Relaxed surfaces of Y2I2Cl (C2/m)

Miller indices refer to the conventional cell with roughly a = 18.8 Å, b = 4.0 Å, c = 11.6 Å, beta = 129.1°. A slab's termination, or an adsorbate's site, needn't be the most stable one. Unless it was free, the lattice is the bulk crystal's, which may come from another functional.

A (001) slab (4 Cl, 8 I and 8 Y atoms), relaxed in r2SCAN+rVV10:
20
Lattice="3.9848 0 0 1.9924 9.6419 0 0 0 30.3196" pbc="T T F"
I 3.985 4.428 7.646
I 3.985 0.505 7.825
Y 1.992 2.525 9.104
Cl 1.992 7 9.459
Y 3.985 5.392 10.586
Y 1.992 9.464 10.846
Cl 3.985 7.857 11.982
Y 1.992 2.677 12.358
I 3.985 4.724 13.586
I 3.985 0.766 13.799
I 1.992 7.03 16.521
I 1.992 3.073 16.733
Y 3.985 5.119 17.962
Cl 3.985 9.582 18.338
Y 1.992 7.974 19.474
Y 1.992 2.404 19.733
Cl 3.985 0.796 20.861
Y 3.985 5.271 21.215
I 1.992 7.292 22.494
I 1.992 3.368 22.674

A (20-3) slab (6 Cl, 12 I and 12 Y atoms), relaxed in r2SCAN+rVV10:
30
Lattice="3.9848 0 0 1.9924 23.6046 0 0 0 29.6256" pbc="T T F"
I 3.985 6.273 7.61
I 3.985 2.642 9.271
Cl 1.992 9.722 9.295
Y 1.992 4.974 9.711
Y 3.985 8.088 10.026
I 3.985 20.941 11.283
Cl 3.985 0.379 12.003
Y 3.985 3.165 12.342
Y 1.992 6.37 12.664
I 3.985 17.357 12.906
I 3.985 8.815 12.964
Y 1.992 19.71 13.334
Y 3.985 22.923 13.666
Cl 1.992 2.119 14.012
I 3.985 5.179 14.715
I 1.992 12.004 14.911
Cl 3.985 15.064 15.614
Y 3.985 17.864 15.96
Y 1.992 21.077 16.291
I 1.992 8.367 16.662
I 3.985 23.43 16.719
Y 3.985 10.812 16.962
Y 1.992 14.018 17.284
Cl 1.992 16.804 17.622
I 3.985 19.846 18.343
Y 1.992 9.095 19.599
Y 3.985 12.208 19.915
Cl 3.985 7.461 20.33
I 1.992 14.54 20.355
I 1.992 10.91 22.015

A (201) slab (6 Cl, 12 I and 12 Y atoms), relaxed in r2SCAN+rVV10:
30
Lattice="3.9848 0 0 1.9924 18.8871 0 0 0 31.3713" pbc="T T F"
I 1.992 16.388 7.657
I 3.985 1.162 9.28
Cl 3.985 12.96 9.379
Y 3.985 17.712 9.733
Y 1.992 14.598 10.103
Cl 1.992 2.632 12.091
I 1.992 6.186 12.134
Y 3.985 0.682 12.355
Y 3.985 16.352 12.7
I 1.992 13.912 13.046
I 1.992 9.73 13.844
Y 3.985 7.366 14.214
Y 1.992 4.165 14.475
Cl 3.985 2.212 14.723
I 1.992 17.586 14.72
Cl 3.985 11.121 16.649
I 3.985 14.634 16.651
Y 1.992 9.168 16.896
Y 3.985 5.967 17.157
I 1.992 3.603 17.527
I 3.985 18.307 18.326
Y 1.992 15.868 18.671
Y 3.985 12.65 19.017
I 1.992 7.146 19.237
Cl 1.992 10.7 19.28
Y 3.985 17.621 21.268
Y 1.992 14.508 21.638
Cl 3.985 0.372 21.993
I 3.985 12.171 22.091
I 3.985 15.832 23.714

A (10-1) slab (6 Cl, 12 I and 12 Y atoms), relaxed in r2SCAN+rVV10:
30
Lattice="3.9848 0 0 0 15.1051 0 0 0 33.797" pbc="T T F"
I 1.992 14.22 7.643
Cl 0 2.872 8.406
Y 1.992 1.476 9.524
Y 0 13.491 10.005
I 1.992 11.127 10.154
I 1.992 2.916 12.179
Y 0 0.476 12.519
Y 1.992 12.399 13.002
I 0 6.488 13.333
Cl 1.992 9.609 13.337
I 1.992 14.931 14.808
Cl 0 11.781 14.884
Y 0 8.968 15.185
Y 1.992 5.767 15.612
I 0 3.383 15.774
I 0 10.156 18.023
Y 1.992 7.772 18.185
Y 0 4.571 18.612
Cl 0 1.759 18.913
I 1.992 13.713 18.989
Cl 1.992 3.93 20.46
I 0 7.051 20.464
Y 1.992 1.14 20.795
Y 0 13.063 21.278
I 1.992 10.623 21.618
I 1.992 2.412 23.643
Y 0 0.048 23.792
Y 1.992 12.063 24.273
Cl 0 10.667 25.391
I 1.992 14.425 26.154

A (100) slab (4 Cl, 8 I and 8 Y atoms), relaxed in r2SCAN+rVV10:
20
Lattice="3.9848 0 0 0 11.3108 0 0 0 29.7209" pbc="T T F"
I 0 6.834 7.612
Cl 1.992 3.002 7.805
Y 0 4.21 9.126
Y 1.992 7.209 10.042
I 0 9.531 10.571
I 0 2.392 11.544
Y 1.992 4.764 12.209
Y 0 7.842 13.189
Cl 1.992 9.73 13.734
I 0 5.078 14.556
I 1.992 1.623 15.165
Cl 0 8.282 15.987
Y 1.992 10.17 16.532
Y 0 1.937 17.512
I 1.992 4.309 18.177
I 1.992 8.481 19.15
Y 0 10.803 19.678
Y 1.992 2.491 20.595
Cl 0 3.699 21.916
I 1.992 11.178 22.109

A (20-1) slab (4 Cl, 8 I and 8 Y atoms), relaxed in r2SCAN+rVV10:
20
Lattice="3.9848 0 0 -1.9924 9.224 0 0 0 33.6981" pbc="T T F"
Cl 0 7.538 7.899
I 1.992 4.075 9.543
Y 1.992 7.088 9.625
I 0 0.606 10.888
Y 0 4.903 11.865
Y 0 8.085 12.625
I 1.992 3.139 13.445
I 1.992 8.953 14.841
Y 1.992 5.848 14.94
Cl 0 6.488 16.803
Cl 1.992 3.811 16.895
Y 0 4.451 18.758
I 0 1.345 18.857
I 0 7.159 20.253
Y 1.992 2.213 21.074
Y 1.992 5.395 21.833
I 0 0.468 22.811
Y 0 3.21 24.073
I 0 6.224 24.155
Cl 1.992 2.76 25.799

A (40-3) slab (6 Cl, 12 I and 12 Y atoms), relaxed in r2SCAN+rVV10 with the first 16 atoms held:
30
Lattice="3.9848 0 0 -1.9924 23.0982 0 0 0 31.0488" pbc="T T F"
I 0 9.524 12.136
Y 0 3.555 12.822
Y 0 12.39 13.298
Y 1.992 0.577 14.057
Y 1.992 9.412 14.533
Cl 0 21.017 15.039
I 1.992 3.442 15.218
I 0 7.158 15.314
I 0 14.261 15.735
I 1.992 17.976 15.831
Cl 0 0.401 16.01
Y 1.992 12.006 16.516
Y 1.992 20.842 16.992
Y 0 9.028 17.751
Y 0 17.864 18.227
I 0 11.894 18.912
Cl 0 4.913 8.266
I 1.992 1.074 8.412
Y 1.992 3.814 9.677
Y 0 0.929 10.879
I 0 21.768 11.587
I 1.992 5.84 11.924
Cl 1.992 13.499 11.903
Cl 1.992 7.92 19.146
I 1.992 15.579 19.125
I 1.992 22.749 19.462
Y 0 20.49 20.169
Y 1.992 17.605 21.372
I 1.992 20.345 22.637
Cl 0 16.506 22.783

A (40-1) slab (6 Cl, 12 I and 12 Y atoms), relaxed in r2SCAN+rVV10 with the first 16 atoms held:
30
Lattice="3.9848 0 0 1.9924 18.2502 0 0 0 32.5629" pbc="T T F"
I 1.992 8.135 12.634
I 1.992 17.25 13.529
Y 1.992 14.179 13.614
Y 1.992 5.513 14.273
I 1.992 2.442 14.358
I 1.992 11.557 15.253
Cl 3.985 6.992 15.561
Y 3.985 16.559 15.813
Y 3.985 13.431 16.75
Cl 1.992 4.749 17.002
I 3.985 0.184 17.31
I 3.985 9.299 18.205
Y 3.985 6.227 18.29
Y 1.992 15.812 18.949
I 1.992 12.741 19.034
I 3.985 3.606 19.929
Cl 3.985 3.437 7.353
I 1.992 6.97 8.803
Y 1.992 3.948 9.062
I 1.992 1.282 10.497
Y 3.985 6.273 11.157
Cl 3.985 13.65 11.91
Y 3.985 3.149 12.093
Y 1.992 8.592 20.47
Cl 3.985 16.34 20.653
Y 1.992 5.467 21.406
I 3.985 10.458 22.066
Y 3.985 7.792 23.501
I 3.985 4.771 23.76
Cl 1.992 8.303 25.21
